Relaxed crystal structures

Ca2Y3Te6 (C2/m), relaxed in r2SCAN+rVV10:
{"group": "C2/m", "cell": {"a": 7.538, "b": 13.052, "c": 7.691, "beta": 109.06}, "sites": [["Ca", "4g", 0, 0.1663, 0], ["Y", "2c", 0, 0, 0.5], ["Y", "4h", 0, 0.3323, 0.5], ["Te", "4i", 0.2551, 0, 0.2546], ["Te", "8j", 0.2492, 0.3352, 0.2535]]}

Ca8Y (I4/mmm), relaxed in r2SCAN+rVV10:
{"group": "I4/mmm", "cell": {"a": 11.667, "c": 5.46}, "sites": [["Ca", "8h", 0.3369, 0.3369, 0], ["Ca", "8i", 0.3291, 0, 0], ["Y", "2a", 0, 0, 0]]}

Ca3YTe4 (Cmmm), relaxed in r2SCAN+rVV10:
{"group": "Cmmm", "cell": {"a": 8.902, "b": 12.548, "c": 4.42}, "sites": [["Ca", "2a", 0, 0, 0], ["Ca", "4f", 0.25, 0.25, 0.5], ["Y", "2b", 0.5, 0, 0], ["Te", "4h", 0.2536, 0, 0.5], ["Te", "4i", 0, 0.2524, 0]]}

CaY6Te8 (Fm-3m), relaxed in r2SCAN+rVV10:
{"group": "Fm-3m", "cell": {"a": 12.264}, "sites": [["Ca", "4a", 0, 0, 0], ["Y", "24d", 0, 0.25, 0.25], ["Te", "8c", 0.25, 0.25, 0.25], ["Te", "24e", 0.2565, 0, 0]]}

Ca3Y (P4/nmm), relaxed in r2SCAN+rVV10:
{"group": "P4/nmm", "origin": 2, "cell": {"a": 3.862, "c": 21.392}, "sites": [["Ca", "2c", 0.25, 0.25, 0.0662], ["Ca", "2c", 0.25, 0.25, 0.33], ["Ca", "2c", 0.25, 0.25, 0.8017], ["Y", "2c", 0.25, 0.25, 0.5496]]}

Y5Te7 (C2/m), relaxed in r2SCAN+rVV10:
{"group": "C2/m", "cell": {"a": 14.249, "b": 4.223, "c": 13.111, "beta": 104.31}, "sites": [["Y", "2a", 0, 0, 0], ["Y", "4i", 0.1146, 0, 0.4235], ["Y", "4i", 0.2992, 0, 0.1865], ["Te", "2d", 0, 0.5, 0.5], ["Te", "4i", 0.0378, 0, 0.7839], ["Te", "4i", 0.2573, 0, 0.6488], ["Te", "4i", 0.34, 0, 0.9509]]}

CaY (R-3m), relaxed in r2SCAN+rVV10:
{"group": "R-3m", "cell": {"a": 3.728, "c": 36.851}, "sites": [["Ca", "6c", 0, 0, 0.2115], ["Y", "6c", 0, 0, 0.3714]]}

Y3Te2 (Pnma), relaxed in r2SCAN+rVV10:
{"group": "Pnma", "cell": {"a": 11.84, "b": 4.131, "c": 11.58}, "sites": [["Y", "4c", 0.0433, 0.25, 0.1237], ["Y", "4c", 0.2091, 0.25, 0.7963], ["Y", "4c", 0.3775, 0.25, 0.0675], ["Te", "4c", 0.304, 0.25, 0.5008], ["Te", "4c", 0.4677, 0.25, 0.821]]}

Y3Te2 (P-3m1), relaxed in r2SCAN+rVV10:
{"group": "P-3m1", "cell": {"a": 4.089, "c": 10.594}, "sites": [["Y", "1a", 0, 0, 0], ["Y", "2d", "1/3", "2/3", 0.6291], ["Te", "2d", "1/3", "2/3", 0.181]]}

CaY3 (P-6m2), relaxed in r2SCAN+rVV10:
{"group": "P-6m2", "cell": {"a": 3.663, "c": 11.994}, "sites": [["Ca", "1a", 0, 0, 0], ["Y", "1b", 0, 0, 0.5], ["Y", "2h", "1/3", "2/3", 0.2622]]}
